Relaxed crystal structures

BiAsO3 (P21/m), relaxed in r2SCAN+rVV10:
{"group": "P2_1/m", "cell": {"a": 4.518, "b": 5.287, "c": 6.557, "beta": 116.97}, "sites": [["Bi", "2e", 0.3016, 0.25, 0.701], ["As", "2e", 0.0495, 0.25, 0.1408], ["O", "2e", 0.4248, 0.25, 0.1239], ["O", "4f", 0.1264, 0.0067, 0.3488]]}

BiAsO3 (P21/c), relaxed in r2SCAN+rVV10:
{"group": "P2_1/c", "cell": {"a": 4.479, "b": 12.333, "c": 6.717, "beta": 126.4}, "sites": [["Bi", "4e", 0.195, 0.1465, 0.1725], ["As", "4e", 0.2698, 0.0793, 0.727], ["O", "4e", 0.0475, 0.5736, 0.6963], ["O", "4e", 0.0908, 0.1907, 0.5185], ["O", "4e", 0.3999, 0.6504, 0.494]]}

Bi12SnO19 (R3), relaxed in r2SCAN+rVV10:
{"group": "R3", "cell": {"a": 14.509, "c": 8.644}, "sites": [["Sn", "3a", 0, 0, 0.9615], ["Bi", "9b", 0.9861, 0.8448, 0.3303], ["Bi", "9b", 0.0197, 0.1852, 0.6685], ["Bi", "9b", 0.2125, 0.9444, 0.0897], ["Bi", "9b", 0.7682, 0.0365, 0.8826], ["O", "9b", 0.1609, 0.2035, 0.58], ["O", "9b", 0.1646, 0.4533, 0.0732], ["O", "9b", 0.0152, 0.6388, 0.7527], ["O", "9b", 0.6599, 0.7146, 0.598], ["O", "3a", 0, 0, 0.3937], ["O", "9b", 0.1293, 0.2593, 0.8748], ["O", "9b", 0.9188, 0.8602, 0.0831]]}

BiSbO3 (Pnma), relaxed in r2SCAN+rVV10:
{"group": "Pnma", "cell": {"a": 14.473, "b": 4.21, "c": 5.603}, "sites": [["Bi", "4c", 0.1679, 0.25, 0.215], ["Sb", "4c", 0.4138, 0.25, 0.2667], ["O", "4c", 0.1022, 0.25, 0.8563], ["O", "4c", 0.3024, 0.25, 0.0655], ["O", "4c", 0.3478, 0.25, 0.5728]]}

BiAsO3 (Pnma), relaxed in r2SCAN+rVV10:
{"group": "Pnma", "cell": {"a": 13.62, "b": 4.173, "c": 5.43}, "sites": [["Bi", "4c", 0.1604, 0.25, 0.203], ["As", "4c", 0.4095, 0.25, 0.2612], ["O", "4c", 0.0988, 0.25, 0.832], ["O", "4c", 0.3089, 0.25, 0.0562], ["O", "4c", 0.3444, 0.25, 0.5439]]}

Bi8Ge6O23 (P1), relaxed in r2SCAN+rVV10:
{"group": "P1", "cell": {"a": 8.894, "b": 9.146, "c": 9.06, "alpha": 109.55, "beta": 108.93, "gamma": 109.96}, "sites": [["Bi", "1a", 0.231, 0.2, 0.185], ["Bi", "1a", 0.5402, 0.0216, 0.3501], ["Bi", "1a", 0.3727, 0.5309, 0.0065], ["Bi", "1a", 0.0311, 0.3493, 0.5052], ["Bi", "1a", 0.6974, 0.6862, 0.6824], ["Bi", "1a", 0.5324, 0.0209, 0.845], ["Bi", "1a", 0.8613, 0.5132, 0.0168], ["Bi", "1a", 0.019, 0.8337, 0.5041], ["Ge", "1a", 0.614, 0.372, 0.2504], ["Ge", "1a", 0.2884, 0.6458, 0.3884], ["Ge", "1a", 0.4076, 0.2662, 0.6395], ["Ge", "1a", 0.7939, 0.8996, 0.1392], ["Ge", "1a", 0.1589, 0.7686, 0.8886], ["Ge", "1a", 0.9175, 0.1439, 0.7658], ["O", "1a", 0.2658, 0.4451, 0.3823], ["O", "1a", 0.3998, 0.2125, 0.4315], ["O", "1a", 0.7018, 0.2403, 0.3214], ["O", "1a", 0.3321, 0.6792, 0.224], ["O", "1a", 0.2533, 0.3286, 0.6792], ["O", "1a", 0.875, 0.1617, 0.5705], ["O", "1a", 0.5953, 0.8581, 0.1585], ["O", "1a", 0.18, 0.5764, 0.8497], ["O", "1a", 0.1373, 0.2995, 0.9566], ["O", "1a", 0.989, 0.113, 0.2941], ["O", "1a", 0.3203, 0.9622, 0.0984], ["O", "1a", 0.8961, 0.9322, 0.7103], ["O", "1a", 0.7293, 0.8797, 0.9268], ["O", "1a", 0.9429, 0.7077, 0.8692], ["O", "1a", 0.7628, 0.1867, 0.8275], ["O", "1a", 0.8494, 0.7445, 0.1771], ["O", "1a", 0.1908, 0.8147, 0.7255], ["O", "1a", 0.6557, 0.3515, 0.0643], ["O", "1a", 0.0792, 0.6379, 0.3523], ["O", "1a", 0.3671, 0.0717, 0.6535], ["O", "1a", 0.78, 0.5967, 0.4387], ["O", "1a", 0.4853, 0.8129, 0.5974], ["O", "1a", 0.6196, 0.4633, 0.7995]]}

Bi8As8O23 (P1), relaxed in r2SCAN+rVV10:
{"group": "P1", "cell": {"a": 7.321, "b": 12.291, "c": 6.707, "alpha": 90.17, "beta": 79.37, "gamma": 90.71}, "sites": [["Bi", "1a", 0.5875, 0.3405, 0.06], ["Bi", "1a", 0.0845, 0.3537, 0.5713], ["Bi", "1a", 0.0895, 0.1461, 0.0761], ["Bi", "1a", 0.5942, 0.1437, 0.546], ["Bi", "1a", 0.3893, 0.6487, 0.9086], ["Bi", "1a", 0.889, 0.6434, 0.4143], ["Bi", "1a", 0.8885, 0.8568, 0.9174], ["Bi", "1a", 0.3888, 0.8546, 0.4054], ["As", "1a", 0.6145, 0.104, 0.0672], ["As", "1a", 0.129, 0.0802, 0.5915], ["As", "1a", 0.1254, 0.4161, 0.0813], ["As", "1a", 0.6212, 0.4166, 0.5766], ["As", "1a", 0.3555, 0.9238, 0.89], ["As", "1a", 0.8558, 0.9216, 0.3981], ["As", "1a", 0.8508, 0.578, 0.8985], ["As", "1a", 0.3544, 0.5827, 0.3905], ["O", "1a", 0.4588, 0.0821, 0.3053], ["O", "1a", 0.9689, 0.0745, 0.8254], ["O", "1a", 0.4552, 0.4085, 0.8021], ["O", "1a", 0.973, 0.4273, 0.319], ["O", "1a", 0.0344, 0.1885, 0.4696], ["O", "1a", 0.0183, 0.306, 0.97], ["O", "1a", 0.5486, 0.3056, 0.4348], ["O", "1a", 0.2975, 0.1547, 0.7009], ["O", "1a", 0.7956, 0.1376, 0.208], ["O", "1a", 0.2852, 0.3357, 0.1866], ["O", "1a", 0.787, 0.3438, 0.6894], ["O", "1a", 0.5087, 0.9327, 0.6508], ["O", "1a", 0.0191, 0.925, 0.166], ["O", "1a", 0.5125, 0.5843, 0.1579], ["O", "1a", 0.0108, 0.5712, 0.6631], ["O", "1a", 0.4505, 0.8117, 0.002], ["O", "1a", 0.933, 0.8075, 0.5197], ["O", "1a", 0.9373, 0.6928, 0.0149], ["O", "1a", 0.443, 0.6944, 0.516], ["O", "1a", 0.6862, 0.8576, 0.2757], ["O", "1a", 0.1869, 0.851, 0.7807], ["O", "1a", 0.6852, 0.644, 0.7772], ["O", "1a", 0.1862, 0.655, 0.2836]]}

Bi7As9O23 (P1), relaxed in r2SCAN+rVV10:
{"group": "P1", "cell": {"a": 7.334, "b": 12.371, "c": 6.69, "alpha": 89.09, "beta": 79.64, "gamma": 90.56}, "sites": [["As", "1a", 0.5875, 0.3405, 0.06], ["Bi", "1a", 0.1305, 0.3417, 0.5621], ["Bi", "1a", 0.1214, 0.1362, 0.0556], ["Bi", "1a", 0.6331, 0.1355, 0.5277], ["Bi", "1a", 0.4321, 0.6471, 0.9012], ["Bi", "1a", 0.931, 0.6342, 0.4043], ["Bi", "1a", 0.9289, 0.8483, 0.8988], ["Bi", "1a", 0.4273, 0.8489, 0.3884], ["As", "1a", 0.6385, 0.1303, 0.048], ["As", "1a", 0.17, 0.0718, 0.5704], ["As", "1a", 0.171, 0.4121, 0.0677], ["As", "1a", 0.6703, 0.3995, 0.583], ["As", "1a", 0.3939, 0.9196, 0.8706], ["As", "1a", 0.8937, 0.9133, 0.3789], ["As", "1a", 0.8903, 0.5705, 0.8919], ["As", "1a", 0.3997, 0.5795, 0.3846], ["O", "1a", 0.4927, 0.0878, 0.2801], ["O", "1a", 1.0068, 0.0669, 0.8021], ["O", "1a", 0.5057, 0.3779, 0.8178], ["O", "1a", 1.0233, 0.4183, 0.3053], ["O", "1a", 0.083, 0.1818, 0.4444], ["O", "1a", 0.0828, 0.3008, 0.952], ["O", "1a", 0.5827, 0.2995, 0.4406], ["O", "1a", 0.3373, 0.1433, 0.6839], ["O", "1a", 0.8297, 0.1395, 0.1805], ["O", "1a", 0.3422, 0.3369, 0.1808], ["O", "1a", 0.8396, 0.3239, 0.6783], ["O", "1a", 0.5462, 0.9277, 0.6306], ["O", "1a", 0.0566, 0.9172, 0.1473], ["O", "1a", 0.5586, 0.5907, 0.155], ["O", "1a", 0.0483, 0.5615, 0.6553], ["O", "1a", 0.4909, 0.8081, -0.0155], ["O", "1a", 0.9692, 0.7986, 0.5029], ["O", "1a", 0.9808, 0.6863, -0.0009], ["O", "1a", 0.4782, 0.6924, 0.5122], ["O", "1a", 0.7226, 0.8532, 0.2566], ["O", "1a", 0.2256, 0.8466, 0.7638], ["O", "1a", 0.7254, 0.637, 0.7674], ["O", "1a", 0.2265, 0.6479, 0.2757]]}

Bi5As11O23 (P1), relaxed in r2SCAN+rVV10:
{"group": "P1", "cell": {"a": 7.273, "b": 12.663, "c": 6.671, "alpha": 89.85, "beta": 80.34, "gamma": 89.99}, "sites": [["Bi", "1a", 0.5875, 0.3405, 0.06], ["As", "1a", 0.0354, 0.3537, 0.5487], ["As", "1a", 0.0423, 0.1485, 0.0478], ["As", "1a", 0.5412, 0.152, 0.5316], ["Bi", "1a", 0.3598, 0.6483, 0.8966], ["Bi", "1a", 0.8594, 0.6477, 0.4032], ["Bi", "1a", 0.8615, 0.858, 0.9068], ["Bi", "1a", 0.3645, 0.8556, 0.3938], ["As", "1a", 0.6073, 0.1141, 0.058], ["As", "1a", 0.1126, 0.1036, 0.5686], ["As", "1a", 0.1218, 0.397, 0.0784], ["As", "1a", 0.6008, 0.4067, 0.5695], ["As", "1a", 0.3336, 0.9189, 0.8762], ["As", "1a", 0.8352, 0.9195, 0.3838], ["As", "1a", 0.8335, 0.5817, 0.881], ["As", "1a", 0.328, 0.5855, 0.378], ["O", "1a", 0.4652, 0.099, 0.3081], ["O", "1a", 0.9723, 0.0973, 0.8167], ["O", "1a", 0.4518, 0.3873, 0.7966], ["O", "1a", 0.9659, 0.4094, 0.3223], ["O", "1a", 0.0139, 0.217, 0.4737], ["O", "1a", 0.0032, 0.2855, 0.9871], ["O", "1a", 0.5602, 0.2867, 0.4316], ["O", "1a", 0.3065, 0.161, 0.6674], ["O", "1a", 0.8132, 0.1247, 0.1808], ["O", "1a", 0.2935, 0.3334, 0.1862], ["O", "1a", 0.7978, 0.3613, 0.683], ["O", "1a", 0.4863, 0.9233, 0.6399], ["O", "1a", -0.0004, 0.9074, 0.1567], ["O", "1a", 0.4836, 0.5812, 0.1433], ["O", "1a", -0.0066, 0.5887, 0.6504], ["O", "1a", 0.423, 0.8035, -0.0144], ["O", "1a", 0.8913, 0.8022, 0.512], ["O", "1a", 0.8922, 0.6997, 0.001], ["O", "1a", 0.4174, 0.6993, 0.4902], ["O", "1a", 0.6562, 0.8683, 0.2568], ["O", "1a", 0.1563, 0.858, 0.7608], ["O", "1a", 0.6499, 0.627, 0.7546], ["O", "1a", 0.1543, 0.6486, 0.2603]]}

Bi6As10O23 (P1), relaxed in r2SCAN+rVV10:
{"group": "P1", "cell": {"a": 7.279, "b": 12.811, "c": 6.68, "alpha": 90.27, "beta": 80.33, "gamma": 90}, "sites": [["Bi", "1a", 0.5875, 0.3405, 0.06], ["As", "1a", 0.0364, 0.351, 0.5611], ["As", "1a", 0.0466, 0.1478, 0.0652], ["As", "1a", 0.5393, 0.1462, 0.53], ["Bi", "1a", 0.3599, 0.6404, 0.9037], ["Bi", "1a", 0.8602, 0.6407, 0.4101], ["Bi", "1a", 0.8606, 0.8459, 0.9146], ["Bi", "1a", 0.3645, 0.8496, 0.4034], ["Bi", "1a", 0.6097, 0.1004, 0.0182], ["As", "1a", 0.1137, 0.1023, 0.5824], ["As", "1a", 0.1192, 0.3944, 0.0897], ["As", "1a", 0.6016, 0.4003, 0.5709], ["As", "1a", 0.3297, 0.9079, 0.8862], ["As", "1a", 0.8368, 0.9115, 0.3901], ["As", "1a", 0.8322, 0.5754, 0.8865], ["As", "1a", 0.3299, 0.5813, 0.3848], ["O", "1a", 0.4535, 0.0908, 0.3239], ["O", "1a", 0.9699, 0.099, 0.8314], ["O", "1a", 0.4526, 0.39, 0.8007], ["O", "1a", 0.9676, 0.4064, 0.3358], ["O", "1a", 0.0226, 0.2157, 0.4844], ["O", "1a", 0.0023, 0.2829, 1.0031], ["O", "1a", 0.5562, 0.2807, 0.4383], ["O", "1a", 0.3081, 0.1556, 0.6842], ["O", "1a", 0.8255, 0.1198, 0.1986], ["O", "1a", 0.2954, 0.3341, 0.1926], ["O", "1a", 0.7965, 0.3562, 0.6898], ["O", "1a", 0.4858, 0.9127, 0.6532], ["O", "1a", 0.9991, 0.897, 0.1624], ["O", "1a", 0.4846, 0.5764, 0.1493], ["O", "1a", 0.9935, 0.584, 0.6582], ["O", "1a", 0.4176, 0.7948, 0.9965], ["O", "1a", 0.8894, 0.7945, 0.5165], ["O", "1a", 0.8923, 0.6909, 0.0116], ["O", "1a", 0.4182, 0.6948, 0.4955], ["O", "1a", 0.6547, 0.8639, 0.2632], ["O", "1a", 0.1539, 0.8493, 0.7675], ["O", "1a", 0.6505, 0.6235, 0.7619], ["O", "1a", 0.1545, 0.6415, 0.2677]]}

Bi8As16O35 (P1), relaxed in r2SCAN+rVV10:
{"group": "P1", "cell": {"a": 7.292, "b": 12.783, "c": 10.063, "alpha": 90.3, "beta": 101.14, "gamma": 90.04}, "sites": [["Bi", "1a", 0.6075, 0.3405, 0.04], ["Bi", "1a", 0.6139, 0.0985, 0.0121], ["Bi", "1a", 0.6609, 0.6415, 0.5981], ["Bi", "1a", 0.3294, 0.6367, 0.934], ["Bi", "1a", 0.9981, 0.6381, 0.2688], ["Bi", "1a", 0.163, 0.8461, 0.6011], ["Bi", "1a", 0.8333, 0.842, 0.9382], ["Bi", "1a", 0.4992, 0.8482, 0.2666], ["As", "1a", 0.2234, 0.348, 0.3646], ["As", "1a", 0.8847, 0.3411, 0.6974], ["As", "1a", 0.3025, 0.0971, 0.3787], ["As", "1a", 0.9793, 0.0919, 0.7193], ["As", "1a", 0.0679, 0.1441, 0.0385], ["As", "1a", 0.7169, 0.1386, 0.3574], ["As", "1a", 0.3895, 0.1513, 0.69], ["As", "1a", 0.1451, 0.3926, 0.0524], ["As", "1a", 0.4619, 0.4, 0.7104], ["As", "1a", 0.8022, 0.3935, 0.3822], ["As", "1a", 0.6263, 0.9106, 0.5877], ["As", "1a", 0.2939, 0.9061, 0.9216], ["As", "1a", 0.9651, 0.9086, 0.255], ["As", "1a", 0.1264, 0.5755, 0.5873], ["As", "1a", 0.7903, 0.574, 0.9161], ["As", "1a", 0.4603, 0.5779, 0.2545], ["O", "1a", 0.5619, 0.087, 0.2147], ["O", "1a", 0.9146, 0.0924, 0.8831], ["O", "1a", 0.241, 0.0933, 0.5451], ["O", "1a", 0.3994, 0.4017, 0.8688], ["O", "1a", 0.0712, 0.4013, 0.2149], ["O", "1a", 0.7322, 0.3853, 0.5428], ["O", "1a", 0.1849, 0.2124, 0.3142], ["O", "1a", 0.8604, 0.2049, 0.6491], ["O", "1a", 0.0075, 0.2791, -0.0097], ["O", "1a", 0.7016, 0.2767, 0.2987], ["O", "1a", 0.3469, 0.2833, 0.6369], ["O", "1a", 0.8904, 0.1209, 0.1276], ["O", "1a", 0.2086, 0.1436, 0.7894], ["O", "1a", 0.5295, 0.1473, 0.4521], ["O", "1a", 0.3579, 0.3356, 0.1245], ["O", "1a", 0.6898, 0.3439, 0.7842], ["O", "1a", 0.0331, 0.3523, 0.4556], ["O", "1a", 0.7073, 0.9093, 0.433], ["O", "1a", 0.3745, 0.9066, 0.7668], ["O", "1a", 0.0501, 0.8964, 0.1022], ["O", "1a", 0.54, 0.5758, 0.0986], ["O", "1a", 0.2096, 0.5797, 0.4334], ["O", "1a", 0.8704, 0.578, 0.7615], ["O", "1a", 0.4099, 0.7922, -0.0014], ["O", "1a", 0.0684, 0.7925, 0.3379], ["O", "1a", 0.7413, 0.7954, 0.6639], ["O", "1a", 0.9071, 0.6863, -0.0011], ["O", "1a", 0.5779, 0.6931, 0.3302], ["O", "1a", 0.2365, 0.6916, 0.666], ["O", "1a", 0.7436, 0.8568, 0.1722], ["O", "1a", 0.4084, 0.8547, 0.5067], ["O", "1a", 0.076, 0.8509, 0.8406], ["O", "1a", 0.9061, 0.6272, 0.5046], ["O", "1a", 0.5737, 0.6318, 0.8383], ["O", "1a", 0.2441, 0.6345, 0.1743]]}

Bi4As8O17 (Pc), relaxed in r2SCAN+rVV10:
{"group": "Pc", "cell": {"a": 10.042, "b": 12.487, "c": 7.362, "beta": 101.03}, "sites": [["Bi", "2a", 0.04, 0.0932, 0.6075], ["Bi", "2a", 0.5985, 0.3983, 0.6742], ["Bi", "2a", 0.9309, 0.3884, 0.3398], ["Bi", "2a", 0.2605, 0.3979, 1.0052], ["As", "2a", 0.0372, 0.8644, 0.6398], ["As", "2a", 0.3519, 0.1002, 0.2188], ["As", "2a", 0.6932, 0.0966, 0.8883], ["As", "2a", 0.379, 0.8433, 0.3109], ["As", "2a", 0.708, 0.1562, 0.4685], ["As", "2a", 0.5819, 0.3292, 0.1307], ["As", "2a", 0.9179, 0.3336, 0.8049], ["As", "2a", 0.2519, 0.3277, 0.4628], ["O", "2a", 0.2014, 0.8508, 0.564], ["O", "2a", 0.866, 0.1547, 0.4033], ["O", "2a", 0.5422, 0.846, 0.2459], ["O", "2a", 0.3001, 0.0419, 0.6897], ["O", "2a", 0.6328, 0.9617, 0.8553], ["O", "2a", 0.1245, 0.0957, 0.3641], ["O", "2a", 0.782, 0.0993, 0.6969], ["O", "2a", 0.4449, 0.9002, 0.5318], ["O", "2a", 0.0972, 0.3255, 0.5459], ["O", "2a", 0.4263, 0.3325, 0.21], ["O", "2a", 0.7626, 0.3364, 0.8839], ["O", "2a", 0.997, 0.4512, 0.9144], ["O", "2a", 0.3273, 0.4444, 0.5828], ["O", "2a", 0.6633, 0.4434, 0.2509], ["O", "2a", 0.504, 0.3912, 0.9179], ["O", "2a", 0.8381, 0.3871, 0.5859], ["O", "2a", 0.1699, 0.3889, 0.2516]]}

Bi6As10O23 (P1), relaxed in r2SCAN:
{"group": "P1", "cell": {"a": 7.422, "b": 12.853, "c": 6.754, "alpha": 90.03, "beta": 79.69, "gamma": 89.72}, "sites": [["Bi", "1a", 0.5875, 0.3405, 0.06], ["Bi", "1a", 0.0823, 0.3573, 0.5582], ["Bi", "1a", 0.3819, 0.6497, 0.8974], ["Bi", "1a", 0.882, 0.643, 0.3988], ["Bi", "1a", 0.8881, 0.8512, 0.9051], ["Bi", "1a", 0.3898, 0.8528, 0.3966], ["As", "1a", 0.6228, 0.1168, 0.0606], ["As", "1a", 0.1333, 0.0941, 0.57], ["As", "1a", 0.1248, 0.4016, 0.076], ["As", "1a", 0.617, 0.4013, 0.5797], ["As", "1a", 0.0537, 0.1504, 0.0426], ["As", "1a", 0.5534, 0.153, 0.5313], ["As", "1a", 0.3492, 0.9152, 0.8763], ["As", "1a", 0.8527, 0.9101, 0.3828], ["As", "1a", 0.8419, 0.5792, 0.8775], ["As", "1a", 0.3463, 0.5862, 0.374], ["O", "1a", 0.4865, 0.0979, 0.3088], ["O", "1a", 0.9907, 0.0961, 0.8166], ["O", "1a", 0.4561, 0.3866, 0.801], ["O", "1a", 0.9693, 0.4154, 0.306], ["O", "1a", 0.0471, 0.2015, 0.4642], ["O", "1a", 0.0298, 0.2865, 0.9725], ["O", "1a", 0.559, 0.2865, 0.4393], ["O", "1a", 0.3223, 0.1553, 0.6662], ["O", "1a", 0.8259, 0.1341, 0.1741], ["O", "1a", 0.2949, 0.3462, 0.1963], ["O", "1a", 0.7952, 0.351, 0.6953], ["O", "1a", 0.5026, 0.9159, 0.6435], ["O", "1a", 0.0129, 0.8996, 0.1558], ["O", "1a", 0.5015, 0.5874, 0.1434], ["O", "1a", -0.0027, 0.5722, 0.6433], ["O", "1a", 0.434, 0.8026, 0.989], ["O", "1a", 0.914, 0.7959, 0.5094], ["O", "1a", 0.9209, 0.6929, -0.0148], ["O", "1a", 0.4241, 0.6969, 0.4941], ["O", "1a", 0.6768, 0.857, 0.2622], ["O", "1a", 0.176, 0.8543, 0.7636], ["O", "1a", 0.6679, 0.632, 0.7553], ["O", "1a", 0.1709, 0.6442, 0.2612]]}

Bi10As14O35 (P1), relaxed in r2SCAN:
{"group": "P1", "cell": {"a": 7.445, "b": 12.777, "c": 10.146, "alpha": 89.91, "beta": 100.65, "gamma": 90.18}, "sites": [["Bi", "1a", 0.6075, 0.3405, 0.04], ["Bi", "1a", 0.2763, 0.3512, 0.3756], ["Bi", "1a", 0.9389, 0.3507, 0.7064], ["Bi", "1a", 0.4462, 0.1333, 0.6944], ["Bi", "1a", 0.6925, 0.6385, 0.5983], ["Bi", "1a", 0.3574, 0.648, 0.9282], ["Bi", "1a", 0.0297, 0.6412, 0.2683], ["Bi", "1a", 0.1961, 0.8527, 0.5959], ["Bi", "1a", 0.8676, 0.847, 0.9359], ["Bi", "1a", 0.5339, 0.8451, 0.2644], ["As", "1a", 0.6447, 0.1157, 0.0466], ["As", "1a", 0.3164, 0.0822, 0.3689], ["As", "1a", 0.9994, 0.0876, 0.7181], ["As", "1a", 0.0656, 0.1473, 0.027], ["As", "1a", 0.7322, 0.1492, 0.3634], ["As", "1a", 0.1532, 0.3989, 0.0521], ["As", "1a", 0.4844, 0.4003, 0.7185], ["As", "1a", 0.8197, 0.4041, 0.3854], ["As", "1a", 0.6532, 0.9057, 0.584], ["As", "1a", 0.3166, 0.9153, 0.9199], ["As", "1a", 0.9863, 0.9099, 0.2524], ["As", "1a", 0.1498, 0.5805, 0.5883], ["As", "1a", 0.8075, 0.5765, 0.9185], ["As", "1a", 0.4785, 0.5804, 0.2469], ["O", "1a", 0.59, 0.0979, 0.2107], ["O", "1a", 0.9223, 0.0915, 0.8791], ["O", "1a", 0.2623, 0.0655, 0.5317], ["O", "1a", 0.3973, 0.3868, 0.8681], ["O", "1a", 0.076, 0.4124, 0.2052], ["O", "1a", 0.7378, 0.4092, 0.5379], ["O", "1a", 0.1996, 0.196, 0.3159], ["O", "1a", 0.8717, 0.194, 0.6432], ["O", "1a", 0.0206, 0.2843, 0.9804], ["O", "1a", 0.7022, 0.2857, 0.3105], ["O", "1a", 0.3798, 0.2912, 0.6241], ["O", "1a", 0.8849, 0.1328, 0.119], ["O", "1a", 0.5387, 0.1402, 0.4476], ["O", "1a", 0.2104, 0.1484, 0.7851], ["O", "1a", 0.3611, 0.3404, 0.1295], ["O", "1a", 0.6961, 0.3426, 0.7965], ["O", "1a", 0.0333, 0.3552, 0.4665], ["O", "1a", 0.7321, 0.9042, 0.4304], ["O", "1a", 0.3906, 0.9249, 0.7626], ["O", "1a", 0.0717, 0.8993, 0.1015], ["O", "1a", 0.555, 0.5831, 0.0926], ["O", "1a", 0.2288, 0.5761, 0.4334], ["O", "1a", 0.8865, 0.5694, 0.7632], ["O", "1a", 0.4421, 0.8021, -0.0109], ["O", "1a", 0.0952, 0.7972, 0.3382], ["O", "1a", 0.7688, 0.7944, 0.6651], ["O", "1a", 0.9292, 0.6886, -0.0078], ["O", "1a", 0.6042, 0.6889, 0.3283], ["O", "1a", 0.263, 0.6948, 0.6631], ["O", "1a", 0.7735, 0.8529, 0.1727], ["O", "1a", 0.4413, 0.8465, 0.5091], ["O", "1a", 0.1101, 0.8509, 0.8433], ["O", "1a", 0.9365, 0.6339, 0.5081], ["O", "1a", 0.5992, 0.636, 0.8374], ["O", "1a", 0.2707, 0.6447, 0.1759]]}

Bi5As11O23 (P1), relaxed in r2SCAN:
{"group": "P1", "cell": {"a": 4.553, "b": 12.951, "c": 10.865, "alpha": 90.14, "beta": 84.54, "gamma": 90.3}, "sites": [["Bi", "1a", 0.5275, 0.338, 0.324], ["Bi", "1a", 0.4816, 0.6378, 0.1405], ["Bi", "1a", 0.4823, 0.6484, 0.6398], ["Bi", "1a", 0.9882, 0.8502, 0.3894], ["Bi", "1a", 0.985, 0.8457, 0.8949], ["As", "1a", 0.561, 0.1175, 0.3398], ["As", "1a", 0.0459, 0.3911, 0.1012], ["As", "1a", 0.0154, 0.1473, 0.0506], ["As", "1a", 0.5083, 0.3403, 0.8022], ["As", "1a", 0.5579, 0.0926, 0.8561], ["As", "1a", 0.0566, 0.394, 0.6062], ["As", "1a", 0.0181, 0.1449, 0.545], ["As", "1a", 0.4722, 0.9056, 0.116], ["As", "1a", 0.4751, 0.9134, 0.6095], ["As", "1a", 0.9667, 0.581, 0.3626], ["As", "1a", 0.9688, 0.5806, 0.8582], ["O", "1a", 0.1761, 0.0995, 0.3959], ["O", "1a", 0.6562, 0.1403, 0.4978], ["O", "1a", 0.6604, 0.3903, 0.1371], ["O", "1a", 0.1002, 0.3356, 0.2477], ["O", "1a", 0.0905, 0.2771, 1.0034], ["O", "1a", 0.5808, 0.2065, 0.7657], ["O", "1a", 0.1708, 0.0898, 0.9065], ["O", "1a", 0.6469, 0.1393, 1.0044], ["O", "1a", 0.6693, 0.387, 0.6511], ["O", "1a", 0.1459, 0.3416, 0.7494], ["O", "1a", 0.094, 0.2826, 0.5068], ["O", "1a", 0.859, 0.9022, 0.0791], ["O", "1a", 0.8618, 0.9093, 0.5729], ["O", "1a", 0.353, 0.579, 0.3245], ["O", "1a", 0.3555, 0.5851, 0.8208], ["O", "1a", 0.4235, 0.7912, 0.2084], ["O", "1a", 0.4288, 0.8011, 0.7067], ["O", "1a", 0.9291, 0.6959, 0.4542], ["O", "1a", 0.9249, 0.6912, 0.9576], ["O", "1a", 0.4151, 0.8572, 0.4634], ["O", "1a", 0.4138, 0.8537, 0.9671], ["O", "1a", 0.9089, 0.6304, 0.2139], ["O", "1a", 0.9102, 0.6382, 0.7128]]}

Bi5As11O23 (P1), relaxed in r2SCAN+rVV10:
{"group": "P1", "cell": {"a": 4.501, "b": 12.607, "c": 10.701, "alpha": 90.09, "beta": 84.69, "gamma": 90.14}, "sites": [["Bi", "1a", 0.5275, 0.338, 0.324], ["Bi", "1a", 0.4703, 0.6356, 0.1392], ["Bi", "1a", 0.4707, 0.6461, 0.6388], ["Bi", "1a", 0.9749, 0.8525, 0.3886], ["Bi", "1a", 0.9725, 0.8469, 0.894], ["As", "1a", 0.5558, 0.1113, 0.3373], ["As", "1a", 0.0416, 0.3958, 0.0979], ["As", "1a", 0.0095, 0.1464, 0.0515], ["As", "1a", 0.5023, 0.3428, 0.8025], ["As", "1a", 0.5526, 0.0892, 0.8543], ["As", "1a", 0.0504, 0.3982, 0.603], ["As", "1a", 0.0115, 0.1423, 0.5463], ["As", "1a", 0.4624, 0.9094, 0.1194], ["As", "1a", 0.4652, 0.9173, 0.6133], ["As", "1a", 0.9587, 0.5768, 0.3658], ["As", "1a", 0.9611, 0.5755, 0.8616], ["O", "1a", 0.1651, 0.0941, 0.3942], ["O", "1a", 0.6445, 0.1388, 0.4983], ["O", "1a", 0.6511, 0.3964, 0.1342], ["O", "1a", 0.093, 0.3367, 0.2459], ["O", "1a", 0.0842, 0.2789, -0.0008], ["O", "1a", 0.5756, 0.2055, 0.7619], ["O", "1a", 0.1602, 0.0862, 0.9046], ["O", "1a", 0.6354, 0.139, 0.0053], ["O", "1a", 0.6582, 0.3921, 0.6481], ["O", "1a", 0.1349, 0.3435, 0.7489], ["O", "1a", 0.0863, 0.2832, 0.5033], ["O", "1a", 0.8541, 0.9064, 0.0824], ["O", "1a", 0.8569, 0.9136, 0.5769], ["O", "1a", 0.3497, 0.5738, 0.3279], ["O", "1a", 0.3526, 0.5798, 0.8242], ["O", "1a", 0.4162, 0.7922, 0.2137], ["O", "1a", 0.4216, 0.8017, 0.7117], ["O", "1a", 0.9223, 0.6946, 0.459], ["O", "1a", 0.9183, 0.6891, 0.9625], ["O", "1a", 0.4085, 0.8583, 0.4656], ["O", "1a", 0.4075, 0.8538, 0.969], ["O", "1a", 0.9038, 0.6294, 0.2156], ["O", "1a", 0.9053, 0.6363, 0.7144]]}
